Relaxed crystal structures

SrNb2S4 (Imm2), relaxed in r2SCAN:
{"group": "Imm2", "cell": {"a": 3.487, "b": 14.608, "c": 5.795}, "sites": [["Sr", "2a", 0, 0, 0.667], ["Nb", "4d", 0, 0.2508, -0.0113], ["S", "4d", 0, 0.1435, 0.3202], ["S", "4d", 0, 0.3553, 0.3297]]}

SrTa2S4 (Imm2), relaxed in r2SCAN:
{"group": "Imm2", "cell": {"a": 3.458, "b": 14.642, "c": 5.764}, "sites": [["Sr", "2a", 0, 0, 0.667], ["Ta", "4d", 0, 0.2509, -0.0113], ["S", "4d", 0, 0.1436, 0.3199], ["S", "4d", 0, 0.3549, 0.3298]]}

SrTa2S4 (Pmm2), relaxed in r2SCAN:
{"group": "Pmm2", "cell": {"a": 3.459, "b": 7.335, "c": 5.768}, "sites": [["Sr", "1a", 0, 0, 0.667], ["Ta", "1b", 0, 0.5, 0.9902], ["Ta", "1d", 0.5, 0.5, 0.4854], ["S", "2g", 0, 0.2879, 0.3206], ["S", "2h", 0.5, 0.2903, 0.827]]}

SrIr2S4 (C2/m), relaxed in r2SCAN:
{"group": "C2/m", "cell": {"a": 12.672, "b": 3.714, "c": 6.269, "beta": 98.61}, "sites": [["Sr", "2a", 0, 0, 0], ["Ir", "4i", 0.2511, 0, 0.7495], ["S", "4i", 0.1579, 0, 0.3912], ["S", "4i", 0.3402, 0, 0.1175]]}

SrTa2S4 (Imm2), relaxed in r2SCAN:
{"group": "Imm2", "cell": {"a": 3.448, "b": 14.88, "c": 5.746}, "sites": [["Sr", "2a", 0, 0, 0], ["Ta", "4d", 0, 0.2505, 0.0054], ["S", "4d", 0, 0.1452, 0.3433], ["S", "4d", 0, 0.3539, 0.3403]]}

SrPdS2 (P4/mbm), relaxed in r2SCAN:
{"group": "P4/mbm", "cell": {"a": 6.91, "c": 3.547}, "sites": [["Sr", "2a", 0, 0, 0], ["Pd", "2d", 0, 0.5, 0], ["S", "4h", 0.1621, 0.6621, 0.5]]}

SrNb2S4 (Imm2), relaxed in r2SCAN:
{"group": "Imm2", "cell": {"a": 3.476, "b": 14.838, "c": 5.78}, "sites": [["Sr", "2a", 0, 0, 0], ["Nb", "4d", 0, 0.2506, 0.0058], ["S", "4d", 0, 0.1451, 0.3433], ["S", "4d", 0, 0.3542, 0.3411]]}

SrTa2S4 (Pmm2), relaxed in r2SCAN:
{"group": "Pmm2", "cell": {"a": 3.447, "b": 7.433, "c": 5.746}, "sites": [["Sr", "1a", 0, 0, 0], ["Ta", "1b", 0, 0.5, 0.0156], ["Ta", "1d", 0.5, 0.5, 0.5045], ["S", "2g", 0, 0.2886, 0.349], ["S", "2h", 0.5, 0.2932, 0.8435]]}

CaTa2S4 (Imm2), relaxed in r2SCAN:
{"group": "Imm2", "cell": {"a": 3.409, "b": 14.226, "c": 5.744}, "sites": [["Ca", "2a", 0, 0, 0], ["Ta", "4d", 0, 0.251, 0.0018], ["S", "4d", 0, 0.1401, 0.3377], ["S", "4d", 0, 0.3597, 0.3372]]}
